Relaxed structures from a DFT study of C on B's site at the coherent twin boundary on (111) in BN (F-43m)

They can include metastable forms and reference structures, such as a clean host or a free molecule. Learned potentials proposed many of the starting structures, and made any amorphous part.

A guest at one site (B191CN192, charge +1), relaxed in r2SCAN:
384
Lattice="7.6573 -4.4209 0 0 8.8419 0 0 0 33.382" pbc="T T T"
N 3.826 -2.197 1.557
N 6.394 -2.215 1.557
N 5.11 -0.003 1.557
N 2.552 0.053 1.573
N 1.323 2.184 1.573
N 3.782 2.184 1.573
N 6.369 2.206 1.557
N 0.01 4.412 1.557
N 2.552 4.427 1.557
N 5.095 4.412 1.557
N 7.652 4.418 1.557
N 1.279 6.644 1.557
B 7.649 -2.967 2.089
B 5.105 -2.947 2.081
B 3.849 -0.734 2.089
B 6.391 -0.743 2.081
C 2.552 1.473 2.076
B 5.113 1.454 2.089
B 1.289 3.7 2.089
B 3.816 3.7 2.089
B 6.371 3.678 2.081
B 0 5.894 2.081
B 2.552 5.906 2.081
B 1.256 8.108 2.089
N 7.656 -2.951 3.637
N 5.105 -2.947 3.637
N 3.832 -0.736 3.636
N 6.385 -0.739 3.638
N 2.552 1.473 3.58
N 5.106 1.47 3.636
N 1.278 3.687 3.637
N 3.826 3.687 3.636
N 6.377 3.682 3.638
N 0 5.894 3.637
N 2.552 5.899 3.638
N 1.273 8.105 3.636
B 5.111 -1.477 4.167
B 7.656 -1.473 4.167
B 1.257 0.726 4.156
B 3.848 0.726 4.156
B 6.387 0.733 4.167
B 5.106 2.948 4.167
B 7.651 2.944 4.167
B 2.552 2.969 4.156
B 1.276 5.164 4.167
B 3.829 5.164 4.167
B 6.375 5.154 4.167
B 2.552 7.367 4.167
N 6.381 -3.685 5.717
N 2.552 -1.473 5.716
N 5.105 -1.474 5.717
N 1.281 0.74 5.704
N 3.824 0.74 5.704
N 6.381 0.736 5.717
N 0.001 2.947 5.716
N 2.552 2.941 5.704
N 5.104 2.947 5.716
N 1.276 5.158 5.717
N 3.829 5.158 5.717
N 0 7.368 5.717
B 3.829 -2.21 6.246
B 6.381 -2.211 6.246
B 2.552 -0.001 6.241
B 5.106 -0.001 6.243
B 1.276 2.211 6.241
B 3.829 2.211 6.241
B 6.381 2.21 6.246
B 0 4.421 6.246
B 2.552 4.422 6.243
B 5.105 4.421 6.246
B 7.656 4.42 6.243
B 1.276 6.631 6.246
N 3.829 -2.211 7.796
N 6.381 -2.211 7.796
N 0.002 0.001 7.793
N 2.552 0.001 7.793
N 5.103 0.001 7.793
N 1.277 2.21 7.793
N 3.828 2.21 7.793
N 6.381 2.21 7.796
N 0 4.421 7.796
N 2.552 4.419 7.793
N 5.105 4.421 7.796
N 1.276 6.631 7.796
B 5.105 -2.947 8.33
B 1.277 -0.737 8.328
B 3.828 -0.737 8.328
B 6.381 -0.737 8.329
B 0 1.474 8.328
B 2.552 1.473 8.327
B 5.104 1.474 8.328
B 1.276 3.683 8.328
B 3.829 3.683 8.328
B 6.381 3.684 8.329
B 0 5.894 8.33
B 2.552 5.894 8.329
N 5.105 -2.947 9.895
N 1.277 -0.737 9.894
N 3.828 -0.737 9.894
N 6.381 -0.737 9.894
N 0 1.474 9.894
N 2.552 1.473 9.893
N 5.105 1.474 9.894
N 1.276 3.684 9.894
N 3.829 3.684 9.894
N 6.382 3.684 9.894
N 0 5.894 9.895
N 2.552 5.894 9.894
B 3.829 -2.211 10.425
B 6.381 -2.211 10.425
B 0 0 10.424
B 2.552 0 10.424
B 5.105 0 10.424
B 1.276 2.21 10.424
B 3.829 2.21 10.424
B 6.381 2.21 10.425
B 0 4.421 10.425
B 2.552 4.42 10.424
B 5.105 4.421 10.425
B 1.276 6.631 10.425
N 3.829 -2.211 11.979
N 6.381 -2.211 11.979
N 0 0 11.979
N 2.552 0 11.979
N 5.105 0 11.979
N 1.276 2.21 11.979
N 3.829 2.21 11.979
N 6.381 2.21 11.979
N 0 4.421 11.979
N 2.552 4.421 11.979
N 5.105 4.421 11.979
N 1.276 6.631 11.979
B 6.381 -3.684 12.505
B 2.552 -1.474 12.505
B 5.105 -1.474 12.505
B 1.276 0.737 12.505
B 3.829 0.737 12.505
B 6.381 0.737 12.505
B 0 2.947 12.505
B 2.552 2.947 12.505
B 5.105 2.947 12.505
B 1.276 5.158 12.505
B 3.829 5.158 12.505
B 0 7.368 12.505
N 6.381 -3.684 14.062
N 2.552 -1.474 14.062
N 5.105 -1.474 14.062
N 1.276 0.737 14.062
N 3.829 0.737 14.062
N 6.381 0.737 14.062
N 0 2.947 14.062
N 2.552 2.947 14.062
N 5.105 2.947 14.062
N 1.276 5.158 14.062
N 3.829 5.158 14.062
N 0 7.368 14.062
B 5.105 -2.947 14.586
B 1.276 -0.737 14.586
B 3.829 -0.737 14.586
B 6.381 -0.737 14.586
B 0 1.473 14.586
B 2.552 1.473 14.586
B 5.105 1.473 14.586
B 1.276 3.684 14.586
B 3.829 3.684 14.586
B 6.381 3.684 14.586
B 0 5.894 14.586
B 2.552 5.894 14.586
N 5.105 -2.947 16.146
N 1.276 -0.737 16.146
N 3.829 -0.737 16.146
N 6.381 -0.737 16.146
N 0 1.473 16.146
N 2.552 1.473 16.146
N 5.105 1.473 16.146
N 1.276 3.684 16.146
N 3.829 3.684 16.146
N 6.381 3.684 16.146
N 0 5.894 16.146
N 2.552 5.894 16.146
B 3.829 -2.211 16.668
B 6.381 -2.211 16.668
B 0 0 16.668
B 2.552 0 16.668
B 5.105 0 16.668
B 1.276 2.21 16.668
B 3.829 2.21 16.668
B 6.381 2.21 16.668
B 0 4.421 16.668
B 2.552 4.421 16.668
B 5.105 4.421 16.668
B 1.276 6.631 16.668
N 3.829 -2.211 18.231
N 6.381 -2.211 18.231
N 0 0 18.231
N 2.552 0 18.231
N 5.105 0 18.231
N 1.276 2.21 18.231
N 3.829 2.21 18.231
N 6.381 2.21 18.231
N 0 4.421 18.231
N 2.552 4.421 18.231
N 5.105 4.421 18.231
N 1.276 6.631 18.231
B 6.381 -3.684 18.751
B 2.552 -1.474 18.751
B 5.105 -1.474 18.751
B 1.276 0.737 18.751
B 3.829 0.737 18.751
B 6.381 0.737 18.751
B 0 2.947 18.751
B 2.552 2.947 18.751
B 5.105 2.947 18.751
B 1.276 5.158 18.751
B 3.829 5.158 18.751
B 0 7.368 18.751
N 6.381 -3.684 20.315
N 2.552 -1.474 20.315
N 5.105 -1.474 20.315
N 1.276 0.737 20.315
N 3.829 0.737 20.315
N 6.381 0.737 20.315
N 0 2.947 20.315
N 2.552 2.947 20.315
N 5.105 2.947 20.315
N 1.276 5.158 20.315
N 3.829 5.158 20.315
N 0 7.368 20.315
B 5.105 -2.947 20.834
B 1.276 -0.737 20.834
B 3.829 -0.737 20.834
B 6.381 -0.737 20.834
B 0 1.473 20.834
B 2.552 1.473 20.834
B 5.105 1.473 20.834
B 1.276 3.684 20.834
B 3.829 3.684 20.834
B 6.381 3.684 20.834
B 0 5.894 20.834
B 2.552 5.894 20.834
N 5.105 -2.947 22.401
N 1.276 -0.737 22.401
N 3.829 -0.737 22.401
N 6.381 -0.737 22.401
N 0 1.473 22.401
N 2.552 1.473 22.401
N 5.105 1.473 22.401
N 1.276 3.684 22.401
N 3.829 3.684 22.401
N 6.381 3.684 22.401
N 0 5.894 22.401
N 2.552 5.894 22.401
B 3.829 -2.211 22.918
B 6.381 -2.211 22.918
B 0 0 22.918
B 2.552 0 22.918
B 5.105 0 22.918
B 1.276 2.21 22.918
B 3.829 2.21 22.918
B 6.381 2.21 22.918
B 0 4.421 22.918
B 2.552 4.421 22.918
B 5.105 4.421 22.918
B 1.276 6.631 22.918
N 3.829 -2.211 24.486
N 6.381 -2.211 24.486
N 0 0 24.486
N 2.552 0 24.486
N 5.105 0 24.486
N 1.276 2.21 24.486
N 3.829 2.21 24.486
N 6.381 2.21 24.486
N 0 4.421 24.486
N 2.552 4.421 24.486
N 5.105 4.421 24.486
N 1.276 6.631 24.486
B 6.381 -3.684 25.006
B 2.552 -1.474 25.006
B 5.105 -1.474 25.006
B 1.276 0.737 25.006
B 3.829 0.737 25.006
B 6.381 0.737 25.006
B 0 2.947 25.006
B 2.552 2.947 25.006
B 5.105 2.947 25.006
B 1.276 5.158 25.006
B 3.829 5.158 25.006
B 0 7.368 25.006
N 6.381 -3.684 26.59
N 2.552 -1.474 26.59
N 5.105 -1.474 26.59
N 1.276 0.737 26.59
N 3.829 0.737 26.59
N 6.381 0.737 26.59
N 0 2.947 26.59
N 2.552 2.947 26.59
N 5.105 2.947 26.59
N 1.276 5.158 26.59
N 3.829 5.158 26.59
N 0 7.368 26.59
B 3.829 -2.211 27.106
B 6.381 -2.211 27.106
B 0 0 27.106
B 2.552 0 27.106
B 5.105 0 27.106
B 1.276 2.21 27.106
B 3.829 2.21 27.106
B 6.381 2.21 27.106
B 0 4.421 27.106
B 2.552 4.421 27.106
B 5.105 4.421 27.106
B 1.276 6.631 27.106
N 3.829 -2.211 28.679
N 6.381 -2.211 28.679
N -0.001 -0.001 28.679
N 2.552 0 28.678
N 5.105 -0.001 28.679
N 1.276 2.21 28.678
N 3.829 2.21 28.678
N 6.381 2.21 28.679
N 0 4.421 28.679
N 2.552 4.421 28.679
N 5.105 4.421 28.679
N 1.276 6.631 28.679
B 5.105 -2.947 29.191
B 1.276 -0.737 29.19
B 3.829 -0.737 29.19
B 6.382 -0.738 29.192
B -0.001 1.473 29.19
B 2.552 1.473 29.188
B 5.105 1.473 29.19
B 1.276 3.685 29.19
B 3.829 3.685 29.19
B 6.38 3.683 29.192
B 0 5.894 29.191
B 2.552 5.896 29.192
N 5.105 -2.947 30.767
N 1.276 -0.737 30.767
N 3.829 -0.737 30.767
N 6.384 -0.738 30.769
N 0 1.473 30.767
N 2.552 1.473 30.764
N 5.105 1.473 30.767
N 1.277 3.684 30.767
N 3.828 3.684 30.767
N 6.379 3.683 30.769
N 0 5.894 30.767
N 2.552 5.897 30.769
B 2.552 -1.47 31.278
B 5.107 -1.475 31.279
B 1.275 0.736 31.271
B 3.83 0.736 31.271
B 6.383 0.735 31.279
B 0.003 2.945 31.278
B 2.552 2.949 31.271
B 5.102 2.945 31.278
B 7.655 2.946 31.279
B 1.276 5.16 31.279
B 3.828 5.16 31.279
B 6.379 5.156 31.279
N 2.552 -1.463 32.863
N 5.108 -1.474 32.855
N 1.277 0.737 32.851
N 3.828 0.737 32.851
N 6.383 0.734 32.855
N 0.009 2.942 32.863
N 2.552 2.947 32.851
N 5.096 2.942 32.863
N 7.654 2.947 32.855
N 1.278 5.161 32.855
N 3.827 5.161 32.855
N 6.379 5.155 32.855
B 2.552 0.013 33.349
B 1.288 2.204 33.349
B 3.817 2.204 33.349
B 3.831 -2.206 33.37
B 6.384 -2.215 33.37
B 5.111 -0.004 33.366
B 6.378 2.206 33.37
B 0.005 4.42 33.37
B 2.552 4.428 33.366
B 5.1 4.42 33.37
B 7.651 4.417 33.366
B 1.274 6.636 33.37

A guest at one site (B191CN192, charge +1), relaxed in r2SCAN:
384
Lattice="7.6573 -4.4209 0 0 8.8419 0 0 0 33.382" pbc="T T T"
B 6.394 -2.194 0.005
B 2.561 -0.019 0.005
B 5.105 0 -0.003
B 1.264 2.227 0.005
B 6.361 2.214 0.005
B 2.553 4.421 -0.003
B 5.097 4.402 0.005
B 1.297 6.635 0.005
N 0 0 1.496
N 3.833 -2.212 1.553
N 6.384 -2.207 1.552
N 2.554 -0.003 1.552
N 5.105 0 1.553
N 1.274 2.213 1.552
N 3.825 2.209 1.553
N 6.378 2.211 1.552
N 0 4.426 1.553
N 2.553 4.421 1.553
N 5.104 4.418 1.552
N 1.28 6.632 1.552
B 5.104 -2.946 2.082
B 1.296 -0.747 2.072
B 3.835 -0.74 2.083
B 6.381 -0.73 2.082
B 0 1.496 2.072
B 2.554 1.475 2.082
B 5.099 1.471 2.082
B 1.276 3.691 2.082
B 3.823 3.681 2.082
B 6.362 3.673 2.072
B 0 5.894 2.082
B 2.559 5.892 2.082
N 5.106 -2.947 3.632
N 1.271 -0.733 3.62
N 3.829 -0.737 3.632
N 6.381 -0.736 3.632
N 0 1.468 3.62
N 2.552 1.474 3.632
N 5.105 1.474 3.632
N 1.276 3.685 3.632
N 3.829 3.684 3.632
N 6.387 3.688 3.62
N 0 5.896 3.632
N 2.553 5.895 3.632
B 6.381 -3.683 4.157
B 2.554 -1.474 4.158
B 5.105 -1.473 4.162
B 1.277 0.738 4.157
B 3.829 0.737 4.162
B 6.381 0.737 4.162
B 0 2.949 4.158
B 2.552 2.948 4.162
B 5.104 2.947 4.158
B 1.277 5.158 4.162
B 3.829 5.158 4.162
B 0 7.368 4.157
N 6.382 -3.684 5.709
N 2.551 -1.472 5.71
N 5.105 -1.473 5.713
N 1.276 0.737 5.709
N 3.829 0.737 5.713
N 6.381 0.737 5.713
N 0 2.946 5.71
N 2.553 2.948 5.713
N 5.107 2.949 5.71
N 1.276 5.158 5.713
N 3.829 5.158 5.713
N 0 7.37 5.709
B 3.829 -2.21 6.24
B 6.381 -2.211 6.24
B 0 0 6.239
B 2.552 0.001 6.24
B 5.105 0 6.242
B 1.276 2.21 6.24
B 3.829 2.211 6.24
B 6.382 2.211 6.24
B 0 4.421 6.24
B 2.553 4.421 6.242
B 5.106 4.422 6.24
B 1.276 6.632 6.24
N 3.828 -2.21 7.793
N 6.381 -2.21 7.793
N 0 0 7.792
N 2.552 0.001 7.793
N 5.105 0 7.794
N 1.276 2.21 7.793
N 3.829 2.211 7.793
N 6.382 2.211 7.793
N 0 4.421 7.793
N 2.553 4.421 7.794
N 5.106 4.421 7.793
N 1.276 6.632 7.793
B 5.105 -2.947 8.325
B 1.276 -0.736 8.325
B 3.829 -0.736 8.325
B 6.381 -0.737 8.325
B 0 1.474 8.325
B 2.553 1.474 8.325
B 5.105 1.474 8.325
B 1.276 3.684 8.325
B 3.829 3.685 8.325
B 6.382 3.685 8.325
B 0 5.895 8.325
B 2.552 5.895 8.325
N 5.105 -2.947 9.892
N 1.276 -0.736 9.893
N 3.829 -0.736 9.893
N 6.381 -0.737 9.893
N 0 1.474 9.893
N 2.553 1.474 9.892
N 5.105 1.474 9.893
N 1.276 3.684 9.893
N 3.829 3.685 9.893
N 6.381 3.685 9.893
N 0 5.895 9.892
N 2.553 5.895 9.893
B 3.829 -2.21 10.421
B 6.381 -2.21 10.421
B 0 0 10.421
B 2.553 0 10.421
B 5.105 0 10.421
B 1.276 2.211 10.421
B 3.829 2.211 10.421
B 6.381 2.211 10.421
B 0 4.421 10.421
B 2.553 4.421 10.421
B 5.105 4.421 10.421
B 1.276 6.632 10.421
N 3.829 -2.21 11.978
N 6.381 -2.21 11.978
N 0 0 11.978
N 2.553 0 11.978
N 5.105 0 11.978
N 1.276 2.211 11.978
N 3.829 2.211 11.978
N 6.381 2.211 11.978
N 0 4.421 11.978
N 2.553 4.421 11.978
N 5.105 4.421 11.978
N 1.276 6.632 11.978
B 6.381 -3.684 12.502
B 2.553 -1.473 12.502
B 5.105 -1.473 12.502
B 1.276 0.737 12.502
B 3.829 0.737 12.502
B 6.381 0.737 12.502
B 0 2.948 12.502
B 2.553 2.948 12.502
B 5.105 2.948 12.502
B 1.276 5.158 12.502
B 3.829 5.158 12.502
B 0 7.369 12.502
N 6.381 -3.684 14.062
N 2.553 -1.473 14.062
N 5.105 -1.473 14.062
N 1.276 0.737 14.062
N 3.829 0.737 14.062
N 6.381 0.737 14.062
N 0 2.948 14.062
N 2.553 2.948 14.062
N 5.105 2.948 14.062
N 1.276 5.158 14.062
N 3.829 5.158 14.062
N 0 7.369 14.062
B 5.105 -2.947 14.584
B 1.276 -0.736 14.584
B 3.829 -0.736 14.584
B 6.381 -0.736 14.584
B 0 1.474 14.584
B 2.553 1.474 14.584
B 5.105 1.474 14.584
B 1.276 3.685 14.584
B 3.829 3.685 14.584
B 6.381 3.685 14.584
B 0 5.895 14.584
B 2.553 5.895 14.584
N 5.105 -2.947 16.146
N 1.276 -0.736 16.146
N 3.829 -0.736 16.146
N 6.381 -0.736 16.146
N 0 1.474 16.146
N 2.553 1.474 16.146
N 5.105 1.474 16.146
N 1.276 3.685 16.146
N 3.829 3.685 16.146
N 6.381 3.685 16.146
N 0 5.895 16.146
N 2.553 5.895 16.146
B 3.829 -2.21 16.667
B 6.381 -2.21 16.667
B 0 0 16.667
B 2.553 0 16.667
B 5.105 0 16.667
B 1.276 2.211 16.667
B 3.829 2.211 16.667
B 6.381 2.211 16.667
B 0 4.421 16.667
B 2.553 4.421 16.667
B 5.105 4.421 16.667
B 1.276 6.632 16.667
N 3.829 -2.21 18.231
N 6.381 -2.21 18.231
N 0 0 18.231
N 2.553 0 18.231
N 5.105 0 18.231
N 1.276 2.211 18.231
N 3.829 2.211 18.231
N 6.381 2.211 18.231
N 0 4.421 18.231
N 2.553 4.421 18.231
N 5.105 4.421 18.231
N 1.276 6.632 18.231
B 6.381 -3.684 18.75
B 2.553 -1.473 18.75
B 5.105 -1.473 18.75
B 1.276 0.737 18.75
B 3.829 0.737 18.75
B 6.381 0.737 18.75
B 0 2.948 18.75
B 2.553 2.948 18.75
B 5.105 2.948 18.75
B 1.276 5.158 18.75
B 3.829 5.158 18.75
B 0 7.369 18.75
N 6.381 -3.684 20.317
N 2.553 -1.473 20.316
N 5.105 -1.473 20.317
N 1.276 0.737 20.317
N 3.829 0.737 20.317
N 6.381 0.737 20.317
N 0 2.948 20.316
N 2.553 2.948 20.317
N 5.105 2.948 20.316
N 1.276 5.158 20.317
N 3.829 5.158 20.317
N 0 7.369 20.316
B 5.105 -2.947 20.834
B 1.276 -0.736 20.834
B 3.829 -0.736 20.834
B 6.381 -0.736 20.834
B 0 1.474 20.834
B 2.553 1.474 20.834
B 5.105 1.474 20.834
B 1.276 3.685 20.834
B 3.829 3.685 20.834
B 6.381 3.685 20.834
B 0 5.895 20.834
B 2.553 5.895 20.834
N 5.105 -2.947 22.403
N 1.276 -0.736 22.403
N 3.829 -0.736 22.403
N 6.381 -0.736 22.403
N 0 1.474 22.403
N 2.553 1.474 22.403
N 5.105 1.474 22.403
N 1.276 3.685 22.403
N 3.829 3.684 22.403
N 6.381 3.684 22.403
N 0 5.895 22.403
N 2.553 5.895 22.403
B 3.829 -2.21 22.918
B 6.381 -2.21 22.918
B 0 0 22.918
B 2.553 0 22.918
B 5.105 0 22.918
B 1.276 2.211 22.918
B 3.829 2.211 22.918
B 6.381 2.211 22.918
B 0 4.421 22.918
B 2.553 4.421 22.918
B 5.105 4.421 22.918
B 1.277 6.632 22.918
N 3.829 -2.21 24.489
N 6.381 -2.21 24.489
N 0 0 24.488
N 2.553 0 24.489
N 5.105 0 24.489
N 1.276 2.211 24.489
N 3.829 2.211 24.489
N 6.381 2.211 24.489
N 0 4.421 24.489
N 2.553 4.421 24.489
N 5.105 4.421 24.489
N 1.277 6.632 24.489
B 6.381 -3.684 25.006
B 2.553 -1.473 25.007
B 5.105 -1.473 25.007
B 1.277 0.737 25.006
B 3.829 0.737 25.007
B 6.381 0.737 25.007
B 0 2.948 25.007
B 2.553 2.948 25.007
B 5.105 2.948 25.007
B 1.276 5.158 25.007
B 3.829 5.158 25.007
B 0 7.368 25.006
N 6.381 -3.684 26.592
N 2.553 -1.474 26.593
N 5.105 -1.473 26.593
N 1.277 0.737 26.592
N 3.829 0.737 26.593
N 6.381 0.737 26.593
N 0 2.948 26.593
N 2.553 2.948 26.593
N 5.105 2.947 26.593
N 1.277 5.158 26.593
N 3.829 5.158 26.593
N 0 7.368 26.592
B 3.83 -2.211 27.108
B 6.381 -2.209 27.107
B 0 0 27.105
B 2.553 0 27.107
B 5.105 0 27.108
B 1.277 2.211 27.107
B 3.828 2.21 27.108
B 6.381 2.21 27.107
B 0 4.423 27.108
B 2.553 4.421 27.108
B 5.105 4.421 27.107
B 1.277 6.631 27.107
N 3.831 -2.211 28.685
N 6.382 -2.21 28.682
N 0 0 28.679
N 2.553 0 28.682
N 5.105 0 28.682
N 1.276 2.211 28.682
N 3.826 2.209 28.685
N 6.381 2.211 28.682
N 0 4.424 28.685
N 2.553 4.421 28.682
N 5.105 4.421 28.682
N 1.277 6.632 28.682
B 5.108 -2.949 29.194
B 1.278 -0.737 29.186
B 3.831 -0.738 29.195
B 6.382 -0.734 29.195
B 0 1.475 29.186
B 2.55 1.472 29.194
B 5.103 1.473 29.195
B 1.276 3.687 29.195
B 3.827 3.683 29.195
B 6.38 3.684 29.186
B 0 5.899 29.194
B 2.555 5.894 29.195
N 5.114 -2.952 30.779
N 1.276 -0.736 30.766
N 3.831 -0.739 30.771
N 6.383 -0.733 30.771
N 0 1.474 30.766
N 2.544 1.469 30.779
N 5.102 1.474 30.771
N 1.275 3.688 30.771
N 3.827 3.682 30.771
N 6.382 3.685 30.766
N 0 5.905 30.779
N 2.556 5.895 30.771
B 6.393 -3.69 31.265
B 2.559 -1.477 31.282
B 5.11 -1.474 31.285
B 1.265 0.731 31.265
B 3.826 0.733 31.285
B 6.379 0.742 31.285
B 2.547 2.947 31.285
B 5.099 2.944 31.282
B 0 2.954 31.282
B 1.279 5.163 31.285
B 3.832 5.154 31.285
B 0 7.382 31.265
N 6.428 -3.71 32.871
N 2.558 -1.476 32.855
N 5.115 -1.482 32.855
N 1.23 0.711 32.871
N 3.816 0.733 32.854
N 6.384 0.75 32.854
N 2.542 2.939 32.854
N 5.1 2.945 32.855
N 0 2.954 32.855
N 1.274 5.171 32.855
N 3.842 5.154 32.854
N 0 7.422 32.871
B 3.839 -2.216 33.379
C 0 0 33.374
B 3.819 2.205 33.379
B 0 4.433 33.379
